Relaxed point defects in SiMg2Se2Li4 (P-3m1)

Each is one defect in a periodic cell, named by the atoms that it adds and removes. Nearby atoms may have rearranged, and its site needn't be the most stable one. Unless it was free, the lattice is the bulk crystal's, which may come from another functional.

One Se vacancy (Li28Mg14Se13Si7), relaxed in r2SCAN:
62
Lattice="4.3587 0 -10.6032 2.1793 11.3242 0 6.538 -18.8737 0" pbc="T T T"
Si 10.9 -3.778 -10.575
Si 4.359 0.005 -10.581
Si 6.534 3.772 -10.582
Mg 8.713 -12.577 -9.726
Mg 10.892 -8.814 -9.728
Mg 8.713 -5.036 -9.726
Mg 6.541 -1.259 -9.728
Mg 8.723 2.516 -9.726
Mg 6.537 6.292 -9.727
Mg 10.897 -16.358 -9.522
Li 8.648 -15.059 -7.925
Li 10.893 -11.323 -7.926
Li 8.716 -7.551 -7.927
Li 6.537 -3.776 -7.925
Li 4.358 -0.079 -7.926
Li 8.718 0.001 -7.926
Li 6.608 3.814 -7.926
Se 8.712 -12.58 -6.996
Se 6.542 -8.805 -6.997
Se 10.896 -8.81 -6.998
Se 8.714 -5.034 -6.997
Se 6.54 -1.262 -6.999
Se 6.538 6.292 -6.997
Li 8.702 -17.623 -6.231
Li 8.717 -10.066 -6.198
Li 6.546 -6.286 -6.189
Li 4.358 -2.525 -6.193
Li 8.709 -2.514 -6.189
Li 6.55 1.252 -6.237
Li 4.357 5.048 -6.234
Li 8.717 -12.586 -4.403
Li 6.538 -8.807 -4.403
Li 4.359 -5.036 -4.401
Li 8.72 -5.031 -4.401
Li 6.532 -1.257 -4.402
Li 4.356 2.518 -4.43
Li 4.357 10.068 -4.404
Se 6.534 -13.844 -3.599
Se 8.716 -10.065 -3.608
Se 6.545 -6.288 -3.599
Se 4.357 -2.519 -3.607
Se 2.185 1.268 -3.625
Se 6.524 1.266 -3.637
Se 4.358 5.019 -3.632
Li 6.539 -11.335 -2.687
Li 4.363 -7.546 -2.692
Li 8.717 -7.549 -2.679
Li 6.537 -3.775 -2.674
Li 4.347 0.009 -2.693
Li 2.181 3.773 -2.684
Li 4.358 7.55 -2.69
Mg 6.536 -13.869 -0.864
Mg 4.356 -10.065 -0.898
Mg 6.561 -6.277 -0.864
Mg 4.363 -2.517 -0.879
Mg 2.156 1.275 -0.87
Mg 4.354 5.027 -0.886
Mg 2.176 8.813 -0.879
Si 6.534 -11.329 -0.009
Si 4.363 -7.549 -0.011
Si 2.178 -3.777 -0.008
Si 4.354 0.006 -0.011
